Relaxed structures: P-4m2 AlInP2(100) [zincblende (110)] on Pbam Ca2SnO4(010)

4 cells of AlInP2(100) on 5 of Ca2SnO4(010), with [001] along [100]; the film is strained by +2.1% and +1.1% in the plane and −0.8% along its normal. The learned potential PET-MAD placed the film on the substrate, for up to three pairs of terminations. DFT then relaxed up to 6 Å on each side of the interface, with the rest of the substrate held and the rest of the film rigid, and the same atoms of each slab alone.

The interface (20 Al, 40 Ca, 20 In, 80 O, 40 P and 20 Sn atoms), relaxed in r2SCAN+rVV10:
220
Lattice="0 5.7479 0 -16.3396 0 0 0 0 51.2" pbc="T T F"
O -13.072 1.084 6.713
O -9.804 1.084 6.713
O -6.536 1.084 6.713
O -3.268 1.084 6.713
O 0 1.084 6.713
Sn -14.707 5.712 7.324
Sn -11.439 5.712 7.324
Sn -8.171 5.712 7.324
Sn -4.903 5.712 7.324
Sn -1.635 5.712 7.324
O -13.072 4.421 7.692
O -9.804 4.421 7.692
O -6.536 4.421 7.692
O -3.268 4.421 7.692
O 0 4.421 7.692
Ca -13.072 2.467 8.894
Ca -9.804 2.467 8.894
Ca -6.536 2.467 8.894
Ca -3.268 2.467 8.894
Ca 0 2.467 8.894
O -14.707 0.795 9.149
O -11.439 0.795 9.149
O -8.171 0.795 9.149
O -4.904 0.795 9.149
O -1.635 0.795 9.149
O -14.708 3.655 10.161
O -11.44 3.655 10.161
O -8.172 3.655 10.161
O -4.904 3.655 10.161
O -1.636 3.655 10.161
Ca -13.073 5.342 10.346
Ca -9.805 5.342 10.346
Ca -6.537 5.342 10.346
Ca -3.269 5.342 10.346
Ca -0.001 5.342 10.346
O -13.072 1.569 11.592
O -9.804 1.569 11.592
O -6.536 1.569 11.592
O -3.268 1.569 11.592
O 0 1.569 11.592
Sn -14.706 2.874 12.034
Sn -11.438 2.874 12.034
Sn -8.17 2.874 12.034
Sn -4.902 2.874 12.034
Sn -1.634 2.874 12.034
O -13.072 4.179 12.509
O -9.804 4.179 12.509
O -6.536 4.179 12.509
O -3.268 4.179 12.509
O 0 4.179 12.509
Ca -13.072 0.403 13.793
Ca -9.804 0.403 13.793
Ca -6.536 0.403 13.793
Ca -3.268 0.403 13.793
Ca 0 0.403 13.793
O -14.706 2.088 13.905
O -11.438 2.088 13.905
O -8.17 2.088 13.905
O -4.902 2.088 13.905
O -1.634 2.088 13.905
O -14.706 4.962 15.004
O -11.438 4.962 15.004
O -8.17 4.962 15.004
O -4.902 4.962 15.004
O -1.634 4.962 15.004
Ca -13.072 3.277 15.116
Ca -9.804 3.277 15.116
Ca -6.536 3.277 15.116
Ca -3.268 3.277 15.116
Ca 0 3.277 15.116
O -13.072 1.305 16.399
O -9.804 1.305 16.399
O -6.536 1.305 16.399
O -3.268 1.305 16.399
O 0 1.305 16.399
Sn -14.706 0 16.874
Sn -11.438 0 16.874
Sn -8.17 0 16.874
Sn -4.902 0 16.874
Sn -1.634 0 16.874
O -13.072 4.443 17.35
O -9.804 4.443 17.35
O -6.536 4.443 17.35
O -3.268 4.443 17.35
O 0 4.443 17.35
Ca -13.072 2.471 18.633
Ca -9.804 2.471 18.633
Ca -6.536 2.471 18.633
Ca -3.268 2.471 18.633
Ca 0 2.471 18.633
O -14.706 0.786 18.745
O -11.438 0.786 18.745
O -8.17 0.786 18.745
O -4.902 0.786 18.745
O -1.634 0.786 18.745
O -4.902 3.648 19.775
O -8.225 3.653 19.81
O -1.579 3.653 19.81
O -14.688 3.691 19.911
O -11.456 3.691 19.911
Ca -6.539 5.323 19.895
Ca -3.265 5.323 19.894
Ca -13.072 5.387 20.026
Ca -9.797 5.361 19.981
Ca -0.007 5.36 19.98
O -6.558 1.549 21.11
O -3.247 1.549 21.11
O -16.306 1.585 21.278
O -9.839 1.585 21.278
O -13.072 1.617 21.356
Sn -4.902 2.834 21.625
Sn -8.142 2.831 21.657
Sn -1.663 2.831 21.657
Sn -14.721 2.916 21.773
Sn -11.424 2.916 21.773
O -6.558 4.138 22.04
O -3.247 4.138 22.038
O -13.073 4.245 22.343
O -9.755 4.21 22.285
O -0.051 4.21 22.284
Ca -6.451 0.216 23.389
Ca -3.355 0.215 23.388
O -4.902 1.925 23.389
O -8.095 2.056 23.522
O -1.711 2.056 23.521
Ca -9.739 0.498 23.569
Ca -0.066 0.498 23.567
Ca -13.073 0.56 23.662
O -14.754 2.167 23.66
O -11.392 2.167 23.66
O -4.903 4.671 24.369
Ca -13.074 3.524 24.742
Ca -9.641 3.455 24.699
Ca -0.168 3.454 24.7
Ca -6.411 3.12 24.767
Ca -3.396 3.117 24.769
O -7.816 4.924 25.014
O -1.993 4.923 25.016
O -14.861 5.068 24.998
O -11.289 5.068 24.998
P -4.907 1.143 26.413
Al -7.239 0.013 26.507
Al -2.574 0.012 26.507
Al -15.021 0.163 26.587
Al -11.132 0.163 26.587
P -9.112 1.447 26.568
P -0.702 1.447 26.568
P -13.076 1.468 26.605
In -4.909 2.793 28.368
P -6.951 4.399 28.458
P -2.865 4.399 28.458
P -15.107 4.495 28.523
P -11.049 4.494 28.523
In -9.035 2.941 28.59
In -0.781 2.94 28.59
In -13.078 2.973 28.62
Al -6.927 0.01 30.46
Al -2.892 0.01 30.46
Al -15.127 0.053 30.51
Al -11.031 0.053 30.51
P -13.079 1.321 30.527
P -8.978 1.303 30.517
P -4.909 1.331 30.469
P -0.84 1.303 30.517
In -13.079 2.912 32.479
In -8.994 2.912 32.479
In -4.909 2.912 32.479
In -0.824 2.912 32.479
P -15.122 4.449 32.479
P -11.037 4.449 32.479
P -6.952 4.449 32.479
P -2.867 4.449 32.479
Al -15.121 0.036 34.462
Al -11.036 0.036 34.462
Al -6.951 0.036 34.462
Al -2.866 0.036 34.462
P -13.079 1.323 34.462
P -8.994 1.323 34.462
P -4.909 1.323 34.462
P -0.824 1.323 34.462
In -13.079 2.912 36.445
In -8.994 2.912 36.445
In -4.909 2.912 36.445
In -0.824 2.912 36.445
P -15.122 4.449 36.445
P -11.037 4.449 36.445
P -6.952 4.449 36.445
P -2.867 4.449 36.445
Al -15.121 0.036 38.428
Al -11.036 0.036 38.428
Al -6.951 0.036 38.428
Al -2.866 0.036 38.428
P -13.079 1.323 38.428
P -8.994 1.323 38.428
P -4.909 1.323 38.428
P -0.824 1.323 38.428
In -13.076 2.928 40.38
In -8.991 2.928 40.38
In -4.906 2.928 40.38
In -0.821 2.928 40.38
P -15.12 4.484 40.423
P -11.035 4.484 40.423
P -6.95 4.484 40.423
P -2.865 4.484 40.423
Al -15.12 0.062 42.446
Al -11.035 0.062 42.446
Al -6.95 0.062 42.446
Al -2.865 0.062 42.446
P -13.078 1.342 42.413
P -8.994 1.342 42.413
P -4.909 1.342 42.413
P -0.824 1.342 42.413
In -13.085 3.335 43.935
In -9 3.335 43.935
In -4.915 3.335 43.935
In -0.83 3.335 43.935
P -15.126 4.637 44.503
P -11.041 4.637 44.503
P -6.956 4.637 44.503
P -2.872 4.637 44.503

The strained slab of P-4m2 AlInP2(100) [zincblende (110)] alone (20 Al, 20 In and 40 P atoms), relaxed in r2SCAN+rVV10:
80
Lattice="0 5.7479 0 -16.3396 0 0 0 0 32" pbc="T T F"
P -13.087 1.425 6.909
P -9.001 1.424 6.91
P -4.915 1.424 6.907
P -0.831 1.425 6.911
Al -15.131 0.416 7.562
Al -11.047 0.416 7.563
Al -6.96 0.416 7.563
Al -2.875 0.416 7.564
In -13.08 2.912 8.998
In -8.996 2.912 8.998
In -4.91 2.912 8.998
In -0.825 2.912 9
P -15.124 4.437 9.149
P -6.952 4.439 9.15
P -2.87 4.437 9.15
P -11.04 4.437 9.15
Al -15.129 0.06 11.113
Al -11.044 0.061 11.114
Al -6.958 0.062 11.114
Al -2.875 0.062 11.114
P -13.086 1.354 11.06
P -9.001 1.354 11.06
P -4.916 1.356 11.059
P -0.831 1.353 11.061
In -13.09 2.92 13.068
In -9.005 2.92 13.068
In -4.921 2.92 13.068
In -0.836 2.92 13.068
P -15.133 4.457 13.068
P -11.048 4.457 13.068
P -6.963 4.457 13.068
P -2.878 4.457 13.068
Al -15.133 0.043 15.051
Al -11.048 0.043 15.051
Al -6.963 0.043 15.051
Al -2.878 0.043 15.051
P -13.09 1.331 15.051
P -9.005 1.331 15.051
P -4.92 1.331 15.051
P -0.835 1.331 15.051
In -13.09 2.92 17.034
In -9.005 2.92 17.034
In -4.921 2.92 17.034
In -0.836 2.92 17.034
P -15.133 4.457 17.034
P -11.048 4.457 17.034
P -6.963 4.457 17.034
P -2.878 4.457 17.034
Al -15.133 0.043 19.017
Al -11.048 0.043 19.017
Al -6.963 0.043 19.017
Al -2.878 0.043 19.017
P -13.09 1.331 19.017
P -9.005 1.331 19.017
P -4.92 1.331 19.017
P -0.835 1.331 19.017
In -13.088 2.936 20.969
In -9.002 2.936 20.969
In -4.918 2.936 20.969
In -0.833 2.936 20.969
P -15.131 4.492 21.012
P -11.046 4.492 21.012
P -6.961 4.492 21.012
P -2.877 4.492 21.012
Al -15.131 0.07 23.035
Al -11.046 0.07 23.035
Al -6.961 0.07 23.035
Al -2.876 0.07 23.035
P -13.09 1.35 23.002
P -9.005 1.35 23.002
P -4.92 1.35 23.002
P -0.835 1.35 23.002
In -13.096 3.342 24.524
In -9.011 3.342 24.524
In -4.926 3.342 24.524
In -0.841 3.342 24.524
P -15.137 4.645 25.093
P -11.053 4.645 25.093
P -6.968 4.645 25.093
P -2.883 4.645 25.093

The interface (20 Al, 40 Ca, 20 In, 80 O, 40 P and 20 Sn atoms), relaxed in r2SCAN+rVV10:
220
Lattice="0 5.7479 0 -16.3396 0 0 0 0 50.4" pbc="T T F"
O -14.706 0.706 6.534
O -11.438 0.706 6.534
O -8.17 0.706 6.534
O -4.902 0.706 6.534
O -1.634 0.706 6.534
Ca -13.071 2.175 6.537
Ca -9.803 2.175 6.537
Ca -6.535 2.175 6.537
Ca -3.267 2.175 6.537
Ca 0.001 2.175 6.537
O -14.706 3.589 7.514
O -11.438 3.589 7.514
O -8.17 3.589 7.514
O -4.902 3.589 7.514
O -1.634 3.589 7.514
Ca -13.071 5.294 7.662
Ca -9.803 5.294 7.662
Ca -6.535 5.294 7.662
Ca -3.267 5.294 7.662
Ca 0.001 5.294 7.662
O -13.072 1.556 8.982
O -9.804 1.556 8.982
O -6.537 1.556 8.982
O -3.269 1.556 8.982
O -0.001 1.556 8.982
Sn -14.706 2.86 9.419
Sn -11.438 2.86 9.419
Sn -8.17 2.86 9.419
Sn -4.902 2.86 9.419
Sn -1.634 2.86 9.419
O -13.072 4.165 9.893
O -9.804 4.165 9.893
O -6.536 4.165 9.893
O -3.268 4.165 9.893
O 0 4.165 9.893
Ca -13.072 0.403 11.175
Ca -9.804 0.403 11.175
Ca -6.536 0.403 11.175
Ca -3.268 0.403 11.175
Ca 0 0.403 11.175
O -14.706 2.088 11.287
O -11.438 2.088 11.287
O -8.17 2.088 11.287
O -4.902 2.088 11.287
O -1.634 2.088 11.287
O -14.706 4.962 12.386
O -11.438 4.962 12.386
O -8.17 4.962 12.386
O -4.902 4.962 12.386
O -1.634 4.962 12.386
Ca -13.072 3.277 12.498
Ca -9.804 3.277 12.498
Ca -6.536 3.277 12.498
Ca -3.268 3.277 12.498
Ca 0 3.277 12.498
O -13.072 1.305 13.781
O -9.804 1.305 13.781
O -6.536 1.305 13.781
O -3.268 1.305 13.781
O 0 1.305 13.781
Sn -14.706 0 14.257
Sn -11.438 0 14.257
Sn -8.17 0 14.257
Sn -4.902 0 14.257
Sn -1.634 0 14.257
O -13.072 4.443 14.732
O -9.804 4.443 14.732
O -6.536 4.443 14.732
O -3.268 4.443 14.732
O 0 4.443 14.732
Ca -13.072 2.471 16.015
Ca -9.804 2.471 16.015
Ca -6.536 2.471 16.015
Ca -3.268 2.471 16.015
Ca 0 2.471 16.015
O -14.706 0.786 16.127
O -11.438 0.786 16.127
O -8.17 0.786 16.127
O -4.902 0.786 16.127
O -1.634 0.786 16.127
O -14.706 3.66 17.226
O -11.438 3.66 17.226
O -8.17 3.66 17.226
O -4.902 3.66 17.226
O -1.634 3.66 17.226
Ca -13.072 5.345 17.338
Ca -9.804 5.345 17.338
Ca -6.536 5.345 17.338
Ca -3.268 5.345 17.338
Ca 0 5.345 17.338
O -13.072 1.569 18.622
O -9.804 1.569 18.622
O -6.536 1.569 18.622
O -3.268 1.569 18.622
O 0 1.569 18.622
Sn -14.706 2.874 19.097
Sn -11.438 2.874 19.097
Sn -8.17 2.874 19.097
Sn -4.902 2.874 19.097
Sn -1.634 2.874 19.097
O -6.556 4.173 19.536
O -16.333 4.187 19.597
O -13.073 4.186 19.61
O -9.812 4.186 19.601
O -3.244 4.169 19.555
Ca -6.559 0.374 20.784
Ca -3.25 0.408 20.773
Ca -13.082 0.417 20.914
Ca -9.802 0.404 20.907
Ca -0.011 0.42 20.902
O -4.907 2.065 20.916
O -14.711 2.102 20.974
O -11.445 2.089 20.973
O -8.178 2.085 20.961
O -1.62 2.101 20.951
O -4.875 4.862 21.856
Ca -3.252 3.29 22.068
Ca -6.497 3.222 22.216
Ca -13.087 3.295 22.212
Ca -9.784 3.281 22.229
Ca -0.031 3.323 22.197
O -8.118 4.881 22.221
O -1.667 4.976 22.165
O -14.737 4.946 22.256
O -11.438 4.923 22.256
O -6.475 1.109 23.064
O -3.386 1.264 23.077
O -9.785 1.21 23.229
O -0.077 1.285 23.241
O -13.107 1.259 23.278
Sn -4.888 0.055 23.605
Sn -1.733 0.271 23.936
Sn -14.78 0.234 23.994
Sn -11.472 0.218 23.985
Sn -8.181 0.191 23.959
O -5.779 4.206 24.52
O -3.302 4.714 24.544
O -9.544 4.4 24.602
O -13.092 4.55 24.637
O -0.218 4.599 24.632
Al -4.391 3.681 25.564
P -7.338 1.707 25.796
P -2.493 1.968 25.829
Al -9.239 3.184 25.882
Al -13.08 3.315 25.939
Al -0.535 3.376 25.911
P -11.219 1.81 25.977
P -14.977 1.874 25.971
In -6.991 0.249 27.819
P -4.81 4.562 27.784
In -2.761 0.402 27.85
P -9.009 4.422 27.931
In -15.034 0.341 28.004
In -10.992 0.268 27.993
P -13.04 4.511 27.988
P -0.727 4.574 27.955
P -6.87 1.864 29.832
Al -4.843 3.219 29.821
P -15.072 1.936 29.942
P -10.98 1.896 29.922
P -2.811 1.919 29.885
Al -8.921 3.144 29.912
Al -13.02 3.17 29.932
Al -0.779 3.206 29.897
In -15.062 0.307 31.876
In -10.977 0.307 31.876
In -6.892 0.307 31.876
In -2.808 0.307 31.876
P -13.02 4.518 31.877
P -8.935 4.518 31.877
P -4.85 4.518 31.877
P -0.765 4.518 31.877
P -15.062 1.896 33.86
P -10.977 1.896 33.86
P -6.892 1.896 33.86
P -2.807 1.896 33.86
Al -13.02 3.183 33.86
Al -8.935 3.183 33.86
Al -4.85 3.183 33.86
Al -0.765 3.183 33.86
In -15.062 0.307 35.842
In -10.977 0.307 35.842
In -6.892 0.307 35.842
In -2.808 0.307 35.842
P -13.02 4.518 35.843
P -8.935 4.518 35.843
P -4.85 4.518 35.843
P -0.765 4.518 35.843
P -15.062 1.896 37.825
P -10.977 1.896 37.825
P -6.892 1.896 37.825
P -2.807 1.896 37.825
Al -13.02 3.183 37.825
Al -8.935 3.183 37.825
Al -4.85 3.183 37.825
Al -0.765 3.183 37.825
In -15.059 0.291 39.778
In -10.974 0.291 39.778
In -6.889 0.291 39.778
In -2.805 0.291 39.778
P -13.018 4.483 39.82
P -8.933 4.483 39.82
P -4.848 4.483 39.82
P -0.763 4.483 39.82
P -15.062 1.877 41.81
P -10.977 1.877 41.81
P -6.892 1.877 41.81
P -2.807 1.877 41.81
Al -13.018 3.157 41.843
Al -8.933 3.157 41.843
Al -4.848 3.157 41.843
Al -0.763 3.157 41.843
In -15.068 5.633 43.332
In -10.983 5.633 43.332
In -6.898 5.633 43.332
In -2.813 5.633 43.332
P -13.024 4.33 43.901
P -8.94 4.33 43.901
P -4.855 4.33 43.901
P -0.77 4.33 43.901

The interface (20 Al, 40 Ca, 20 In, 80 O, 40 P and 20 Sn atoms), relaxed in r2SCAN+rVV10:
220
Lattice="0 5.7479 0 -16.3396 0 0 0 0 51.2" pbc="T T F"
O -14.708 3.879 6.794
O -11.44 3.879 6.794
O -8.172 3.879 6.794
O -4.905 3.879 6.794
O -1.637 3.879 6.794
Ca -13.074 5.237 7.031
Ca -9.806 5.237 7.031
Ca -6.538 5.237 7.031
Ca -3.27 5.237 7.031
Ca -0.002 5.237 7.031
O -13.072 1.515 8.1
O -9.804 1.515 8.1
O -6.536 1.515 8.1
O -3.268 1.515 8.1
O 0 1.515 8.1
Sn -14.706 2.851 8.53
Sn -11.438 2.851 8.53
Sn -8.17 2.851 8.53
Sn -4.902 2.851 8.53
Sn -1.634 2.851 8.53
O -13.072 4.139 9.11
O -9.804 4.139 9.11
O -6.537 4.139 9.11
O -3.268 4.139 9.11
O -0.001 4.139 9.11
Ca -13.071 0.41 10.351
Ca -9.803 0.41 10.351
Ca -6.535 0.41 10.351
Ca -3.267 0.41 10.351
Ca 0.001 0.41 10.351
O -14.706 2.075 10.412
O -11.438 2.075 10.412
O -8.17 2.075 10.412
O -4.902 2.075 10.412
O -1.634 2.075 10.412
O -14.707 4.96 11.529
O -11.439 4.96 11.529
O -8.171 4.96 11.529
O -4.903 4.96 11.529
O -1.635 4.96 11.529
Ca -13.072 3.277 11.625
Ca -9.804 3.277 11.625
Ca -6.536 3.277 11.625
Ca -3.268 3.277 11.625
Ca 0 3.277 11.625
O -13.072 1.305 12.908
O -9.804 1.305 12.908
O -6.536 1.305 12.908
O -3.268 1.305 12.908
O 0 1.305 12.908
Sn -14.706 0 13.384
Sn -11.438 0 13.384
Sn -8.17 0 13.384
Sn -4.902 0 13.384
Sn -1.634 0 13.384
O -13.072 4.443 13.859
O -9.804 4.443 13.859
O -6.536 4.443 13.859
O -3.268 4.443 13.859
O 0 4.443 13.859
Ca -13.072 2.471 15.142
Ca -9.804 2.471 15.142
Ca -6.536 2.471 15.142
Ca -3.268 2.471 15.142
Ca 0 2.471 15.142
O -14.706 0.786 15.254
O -11.438 0.786 15.254
O -8.17 0.786 15.254
O -4.902 0.786 15.254
O -1.634 0.786 15.254
O -14.706 3.66 16.353
O -11.438 3.66 16.353
O -8.17 3.66 16.353
O -4.902 3.66 16.353
O -1.634 3.66 16.353
Ca -13.072 5.345 16.465
Ca -9.804 5.345 16.465
Ca -6.536 5.345 16.465
Ca -3.268 5.345 16.465
Ca 0 5.345 16.465
O -13.072 1.569 17.749
O -9.804 1.569 17.749
O -6.536 1.569 17.749
O -3.268 1.569 17.749
O 0 1.569 17.749
Sn -14.706 2.874 18.224
Sn -11.438 2.874 18.224
Sn -8.17 2.874 18.224
Sn -4.902 2.874 18.224
Sn -1.634 2.874 18.224
O -13.072 4.179 18.699
O -9.804 4.179 18.699
O -6.536 4.179 18.699
O -3.268 4.179 18.699
O 0 4.179 18.699
Ca -13.076 0.394 19.977
Ca -9.8 0.394 19.977
Ca -6.529 0.41 19.977
Ca -3.268 0.43 20.013
Ca -0.008 0.409 19.977
O -14.702 2.089 20.092
O -11.438 2.082 20.096
O -8.173 2.089 20.092
O -4.915 2.107 20.086
O -1.621 2.107 20.086
O -14.704 4.985 21.176
O -11.438 4.965 21.166
O -8.172 4.985 21.176
O -4.916 4.996 21.198
O -1.62 4.996 21.198
Ca -13.082 3.272 21.267
Ca -9.794 3.272 21.267
Ca -6.522 3.305 21.272
Ca -3.268 3.317 21.288
Ca -0.014 3.305 21.272
O -3.268 1.289 22.392
O -16.334 1.324 22.639
O -6.542 1.324 22.639
O -13.079 1.222 22.669
O -9.797 1.222 22.669
Sn -4.871 0.088 23.069
Sn -1.665 0.088 23.069
Sn -11.438 5.62 23.086
Sn -14.736 5.68 23.09
Sn -8.139 5.68 23.09
O -13.075 4.322 23.412
O -9.8 4.322 23.412
O -6.523 4.427 23.424
O -0.013 4.427 23.424
O -3.268 4.521 23.492
Ca -13.127 2.314 24.717
Ca -9.748 2.313 24.718
Ca -6.42 2.528 24.745
Ca -0.116 2.528 24.745
O -4.601 1.087 24.892
O -1.935 1.087 24.892
O -14.915 0.842 25.002
O -11.438 0.768 25.006
O -7.961 0.842 25.002
Ca -3.268 2.968 25.077
Al -3.268 0.222 26.036
P -5.301 4.474 26.434
P -1.236 4.474 26.434
Al -11.438 5.526 26.547
Al -15.407 5.615 26.489
Al -7.47 5.615 26.489
P -13.479 4.281 26.584
P -9.398 4.281 26.584
P -3.268 1.327 28.246
P -11.438 1.24 28.449
P -15.561 1.298 28.407
P -7.316 1.298 28.407
In -5.281 2.89 28.407
In -1.256 2.891 28.407
In -13.489 2.758 28.568
In -9.388 2.758 28.568
Al -3.269 0.005 30.329
P -5.291 4.431 30.418
P -1.247 4.431 30.418
Al -15.553 5.709 30.404
Al -11.438 5.676 30.438
Al -7.324 5.709 30.404
P -13.497 4.431 30.457
P -9.38 4.431 30.457
P -15.524 1.289 32.397
P -11.439 1.289 32.397
P -7.354 1.289 32.397
P -3.269 1.289 32.397
In -13.481 2.826 32.397
In -9.396 2.826 32.397
In -5.311 2.826 32.397
In -1.226 2.826 32.397
P -13.481 4.415 34.38
P -9.396 4.415 34.38
P -5.311 4.415 34.38
P -1.226 4.415 34.38
Al -15.523 5.703 34.38
Al -11.438 5.703 34.38
Al -7.353 5.703 34.38
Al -3.268 5.703 34.38
P -15.524 1.289 36.363
P -11.439 1.289 36.363
P -7.354 1.289 36.363
P -3.269 1.289 36.363
In -13.481 2.826 36.363
In -9.396 2.826 36.363
In -5.311 2.826 36.363
In -1.226 2.826 36.363
P -13.481 4.415 38.346
P -9.396 4.415 38.346
P -5.311 4.415 38.346
P -1.226 4.415 38.346
Al -15.523 5.703 38.346
Al -11.438 5.703 38.346
Al -7.353 5.703 38.346
Al -3.268 5.703 38.346
P -15.522 1.255 40.341
P -11.437 1.255 40.341
P -7.352 1.255 40.341
P -3.267 1.255 40.341
In -13.478 2.81 40.298
In -9.393 2.81 40.298
In -5.308 2.81 40.298
In -1.223 2.81 40.298
P -13.48 4.396 42.331
P -9.396 4.396 42.331
P -5.311 4.396 42.331
P -1.226 4.396 42.331
Al -15.522 5.677 42.364
Al -11.437 5.677 42.364
Al -7.352 5.677 42.364
Al -3.267 5.677 42.364
In -13.487 2.404 43.853
In -9.402 2.404 43.853
In -5.317 2.404 43.853
In -1.232 2.404 43.853
P -15.528 1.102 44.421
P -11.443 1.102 44.421
P -7.358 1.102 44.421
P -3.273 1.102 44.421
